Relaxed point defects in RbGaCuAlS4 (C2/c)

Each is one defect in a periodic cell, named by the atoms that it adds and removes. Nearby atoms may have rearranged, and its site needn't be the most stable one. Unless it was free, the lattice is the bulk crystal's, which may come from another functional.

P in place of one S atom (Al16Cu16Ga16PRb16S63, charge -1), loosely relaxed in r2SCAN:
128
Lattice="10.5486 0 0.0001 0 10.5765 0 -2.635 0 25.6954" pbc="T T T"
P 1.94 0.627 1.054
S 9.956 3.414 1.222
S 7.173 5.87 1.223
S 4.733 8.659 1.224
Rb 4.576 3.26 1.627
Rb 10.009 8.705 1.635
Rb 7.202 0.627 1.655
Rb 1.927 5.91 1.653
Ga 0.734 1.925 2.486
Ga 3.249 9.998 2.475
Ga 8.581 4.636 2.567
Ga 5.939 7.274 2.576
S 9.828 0.683 3.815
S 2.032 3.305 3.844
S 7.259 3.276 3.826
S 4.554 5.947 3.814
S 9.873 6.013 3.839
S 2.014 8.564 3.823
S 7.34 8.589 3.817
S 4.602 0.693 3.862
Al 8.616 2.028 5.126
Cu 0.665 4.635 5.09
Cu 5.916 4.626 5.099
Al 3.336 7.323 5.127
Cu 0.65 9.918 5.079
Cu 5.968 9.911 5.087
Al 3.26 1.95 5.15
Al 8.54 7.245 5.167
S 7.296 0.687 6.414
S 4.612 3.267 6.45
S 2.018 5.973 6.41
S -0.655 8.559 6.447
S 1.939 0.677 6.491
S 9.879 3.34 6.464
S 7.217 5.964 6.49
S 4.623 8.621 6.458
Al 0.627 2.023 7.738
Al 5.964 1.957 7.706
Al 0.695 7.248 7.706
Al 5.902 7.307 7.744
Cu 3.308 4.628 7.77
Cu 8.542 4.631 7.807
Cu 3.275 9.919 7.793
Cu 8.586 9.915 7.771
S -0.587 0.655 9.085
S 4.621 0.725 9.057
S 1.97 3.269 9.074
S 7.158 3.312 9.086
S 4.687 5.94 9.087
S -0.653 6.022 9.057
S 1.891 8.602 9.082
S 7.247 8.554 9.074
Ga 8.563 1.985 10.283
Ga 0.646 4.643 10.294
Ga 3.29 7.274 10.284
Ga 5.925 9.931 10.296
Rb 2.031 0.626 11.229
Rb 4.558 3.35 11.234
Rb 7.306 5.913 11.231
Rb -0.712 8.639 11.234
S -0.765 3.403 11.649
S 7.336 0.582 11.659
S 2.056 5.874 11.656
S 4.515 8.69 11.65
S 5.855 4.706 14.046
S 0.58 9.997 14.045
S 3.398 1.893 14.053
S 8.672 7.181 14.055
Rb 8.622 1.948 14.437
Rb 0.611 4.666 14.44
Rb 3.346 7.236 14.438
Rb 5.886 9.955 14.44
Ga 1.99 0.65 15.397
Ga 4.623 3.307 15.41
Ga 7.264 5.937 15.397
Ga -0.65 8.596 15.409
S 0.669 2.025 16.629
S 6.02 1.979 16.626
S 3.228 4.64 16.618
S 8.568 4.569 16.648
S 0.745 7.267 16.626
S 5.943 7.313 16.629
S 3.294 9.858 16.65
S 8.502 9.928 16.618
Cu -0.672 0.667 17.927
Cu 4.636 0.664 17.913
Cu -0.639 5.951 17.912
Cu 4.603 5.955 17.928
Al 2.01 3.275 17.951
Al 7.224 3.335 17.984
Al 1.948 8.624 17.984
Al 7.285 8.562 17.952
S 0.7 4.618 19.216
S 5.975 9.906 19.216
S -1.975 2.026 19.255
S 3.293 1.965 19.251
S 5.899 4.613 19.286
S 3.297 7.315 19.254
S 8.568 7.251 19.251
S 0.623 9.901 19.288
Al -0.623 3.342 20.535
Al 4.652 8.626 20.533
Cu 1.951 0.668 20.616
Cu 7.271 0.665 20.607
Al 4.579 3.275 20.563
Cu 1.997 5.954 20.606
Cu 7.226 5.955 20.617
Al -0.696 8.56 20.566
S 3.31 9.868 21.849
S 0.582 1.994 21.884
S 5.92 2.024 21.867
S -1.965 4.582 21.853
S 3.367 4.635 21.89
S 0.647 7.31 21.871
S 5.85 7.274 21.883
S -1.913 9.917 21.893
Ga 4.608 0.654 23.123
Ga 1.975 3.31 23.127
Ga -0.668 5.944 23.128
Ga 7.244 8.594 23.127
Rb -2.057 1.977 24.089
Rb 5.969 4.655 24.123
Rb 3.264 7.248 24.124
Rb 0.744 9.931 24.087
S 3.236 1.92 24.465
S 0.744 4.721 24.47
S -2.079 7.176 24.467
S 5.983 9.975 24.472

P in place of one S atom (Al16Cu16Ga16PRb16S63, charge +1), relaxed in r2SCAN:
128
Lattice="10.5486 0 0.0001 0 10.5765 0 -2.635 0 25.6954" pbc="T T T"
S 10.054 3.606 1.166
S 7.196 5.915 1.236
S 4.736 8.673 1.236
P 1.465 0.282 1.436
Rb 9.674 8.293 1.385
Rb 2.098 6.08 1.542
Rb 7.345 0.641 1.6
Rb 4.767 3.421 1.569
Ga 0.871 2.307 2.401
Ga 8.645 4.739 2.57
Ga 5.977 7.323 2.617
Ga 3.298 9.876 2.599
S -0.059 0.327 3.098
S 7.362 3.235 3.723
S 4.628 0.742 3.778
S 2.187 3.445 3.796
S 9.923 6.078 3.848
S 7.377 8.675 3.823
S 4.695 5.92 3.877
S 2.116 8.417 3.87
Cu 0.791 4.764 5.026
Cu 0.756 9.858 4.986
Al 3.306 1.968 5.122
Cu 5.966 9.986 5.071
Cu 6.087 4.524 5.154
Al 3.458 7.268 5.203
Al 8.592 7.335 5.163
Al 8.077 2.697 5.74
S -0.463 3.34 6.35
S 1.967 0.683 6.411
S -0.602 8.646 6.412
S 7.266 0.749 6.454
S 4.645 3.264 6.452
S 2.082 5.98 6.458
S 7.283 6.02 6.47
S 4.698 8.652 6.472
Cu 8.596 4.517 7.64
Al 0.712 7.276 7.704
Al 5.881 1.917 7.812
Al 0.692 1.987 7.76
Cu 3.357 4.616 7.806
Al 5.947 7.328 7.789
Cu 3.271 9.919 7.762
Cu 8.607 9.946 7.767
S 7.188 3.314 9.029
S -0.655 5.98 8.971
S -0.568 0.667 9.069
S 4.565 0.699 9.121
S 2.013 3.251 9.072
S 4.727 5.95 9.09
S 1.902 8.619 9.072
S 7.291 8.59 9.074
Ga 8.581 1.993 10.291
Ga 0.661 4.645 10.268
Ga 3.298 7.276 10.286
Ga 5.939 9.921 10.335
Rb 1.996 0.626 11.326
Rb 4.568 3.352 11.314
Rb 7.306 5.919 11.297
Rb -0.681 8.595 11.289
S 7.337 0.616 11.646
S -0.753 3.419 11.617
S 2.042 5.884 11.624
S 4.543 8.655 11.651
S 3.366 1.889 14.077
S 5.824 4.701 14.064
S 8.64 7.179 14.074
S 0.541 9.988 14.064
Rb 8.595 1.951 14.475
Rb 0.586 4.664 14.473
Rb 3.318 7.226 14.475
Rb 5.863 9.953 14.479
Ga 1.948 0.645 15.42
Ga 4.595 3.302 15.437
Ga 7.225 5.937 15.42
Ga -0.683 8.588 15.439
S 0.626 2.023 16.642
S 5.988 1.968 16.643
S 3.195 4.634 16.636
S 0.712 7.252 16.642
S 5.902 7.312 16.644
S 8.467 9.922 16.636
S 8.531 4.563 16.661
S 3.259 9.851 16.659
Cu -0.704 0.66 17.937
Cu 4.598 0.657 17.922
Cu -0.675 5.94 17.924
Cu 4.574 5.948 17.937
Al 1.976 3.264 17.959
Al 7.187 3.328 17.994
Al 1.913 8.615 17.99
Al 7.25 8.554 17.962
S 0.662 4.601 19.229
S 5.933 9.895 19.227
S 3.253 1.948 19.262
S 8.531 2.007 19.264
S 5.862 4.602 19.304
S 8.532 7.237 19.262
S 3.259 7.297 19.261
S 0.591 9.892 19.298
Al -0.657 3.313 20.527
Al 4.606 8.616 20.524
Cu 1.921 0.65 20.625
Cu 7.217 0.663 20.608
Al 4.54 3.256 20.558
Cu 1.964 5.933 20.606
Cu 7.204 5.934 20.622
Al -0.725 8.545 20.553
S 0.534 1.956 21.898
S 5.872 2.01 21.891
S -1.994 4.551 21.864
S 3.32 4.605 21.904
S 0.625 7.299 21.874
S 5.816 7.261 21.876
S 3.261 9.842 21.87
S -1.944 9.917 21.881
Ga 4.555 0.635 23.12
Ga 1.933 3.271 23.115
Ga -0.684 5.917 23.1
Ga 7.214 8.587 23.081
Rb 5.956 4.673 24.009
Rb 3.214 7.222 24.044
Rb -2.096 1.914 24.057
Rb 0.637 9.902 24.071
S -2.083 7.175 24.432
S 3.155 1.865 24.497
S 0.696 4.668 24.483
S 5.966 9.969 24.458

P in place of one S atom (Al16Cu16Ga16PRb16S63, atomic moments summing to 0.6 μB), loosely relaxed in r2SCAN:
128
Lattice="10.5486 0 0.0001 0 10.5765 0 -2.635 0 25.6954" pbc="T T T"
P 2.006 0.691 1.166
S 9.952 3.417 1.213
S 7.192 5.892 1.221
S 4.732 8.648 1.215
Rb 7.197 0.626 1.614
Rb 4.693 3.373 1.617
Rb 1.934 5.904 1.617
Rb 9.93 8.621 1.627
Ga 0.661 1.984 2.547
Ga 3.294 9.911 2.535
Ga 8.577 4.639 2.569
Ga 5.945 7.271 2.582
S 4.606 0.698 3.842
S 9.82 0.655 3.804
S 2.053 3.306 3.825
S 7.262 3.27 3.821
S 4.554 5.946 3.809
S 9.877 6.005 3.84
S 1.985 8.546 3.819
S 7.343 8.588 3.819
Al 8.609 2.019 5.122
Cu 0.686 4.627 5.082
Cu 5.919 4.624 5.095
Al 3.335 7.311 5.127
Cu 0.641 9.909 5.089
Cu 5.963 9.919 5.083
Al 3.267 1.948 5.162
Al 8.54 7.237 5.173
S 7.289 0.68 6.404
S -0.657 3.325 6.439
S 4.617 3.267 6.441
S 2.018 5.968 6.404
S -0.657 8.551 6.444
S 4.62 8.615 6.443
S 1.939 0.672 6.476
S 7.213 5.96 6.481
Al 0.629 2.015 7.741
Al 5.962 1.956 7.714
Al 0.693 7.245 7.717
Al 5.902 7.303 7.747
Cu 3.311 4.627 7.765
Cu 8.558 4.627 7.782
Cu 3.276 9.916 7.78
Cu 8.58 9.914 7.763
S 4.617 0.721 9.044
S -0.655 6.011 9.045
S -0.592 0.649 9.069
S 1.97 3.264 9.061
S 7.169 3.314 9.063
S 4.685 5.937 9.075
S 1.896 8.601 9.069
S 7.246 8.554 9.063
Ga 8.564 1.984 10.28
Ga 0.647 4.639 10.295
Ga 3.29 7.271 10.285
Ga 5.922 9.929 10.295
Rb 2.023 0.628 11.252
Rb 4.565 3.343 11.255
Rb 7.3 5.916 11.253
Rb -0.707 8.633 11.256
S 7.333 0.585 11.643
S -0.759 3.395 11.638
S 2.057 5.87 11.646
S 4.516 8.685 11.64
S 3.398 1.894 14.059
S 5.857 4.706 14.055
S 8.674 7.183 14.06
S 0.583 9.996 14.054
Rb 8.622 1.948 14.453
Rb 0.612 4.664 14.455
Rb 3.346 7.236 14.454
Rb 5.888 9.953 14.455
Ga 1.992 0.651 15.408
Ga 4.624 3.306 15.419
Ga 7.266 5.94 15.407
Ga -0.648 8.595 15.419
S 0.668 2.026 16.638
S 6.022 1.979 16.635
S 3.229 4.642 16.625
S 0.748 7.267 16.636
S 5.942 7.314 16.638
S 8.504 9.929 16.625
S 8.571 4.571 16.656
S 3.297 9.859 16.658
Cu -0.672 0.667 17.934
Cu 4.639 0.664 17.921
Cu -0.637 5.953 17.919
Cu 4.602 5.956 17.933
Al 2.014 3.274 17.954
Al 7.225 3.337 17.988
Al 1.95 8.626 17.989
Al 7.288 8.562 17.954
S 0.705 4.62 19.22
S 5.979 9.906 19.222
S -1.975 2.028 19.263
S 3.296 1.964 19.257
S 5.9 4.615 19.294
S 3.299 7.316 19.263
S 8.568 7.251 19.258
S 0.627 9.904 19.297
Al -0.621 3.347 20.53
Al 4.657 8.627 20.532
Cu 1.96 0.664 20.621
Cu 7.272 0.666 20.609
Al 4.579 3.276 20.562
Cu 1.999 5.953 20.609
Cu 7.226 5.956 20.62
Al -0.692 8.559 20.562
S 0.584 1.993 21.883
S 5.921 2.026 21.875
S -1.962 4.587 21.86
S 3.368 4.635 21.899
S 0.65 7.309 21.877
S 5.854 7.276 21.893
S -1.908 9.919 21.895
S 3.32 9.867 21.861
Ga 4.615 0.657 23.128
Ga 1.973 3.311 23.12
Ga -0.662 5.944 23.13
Ga 7.249 8.597 23.121
Rb -2.046 1.987 24.034
Rb 0.76 9.931 24.03
Rb 5.976 4.666 24.084
Rb 3.256 7.237 24.088
S 3.221 1.914 24.474
S 0.738 4.707 24.485
S -2.062 7.194 24.48
S 6.013 9.992 24.487
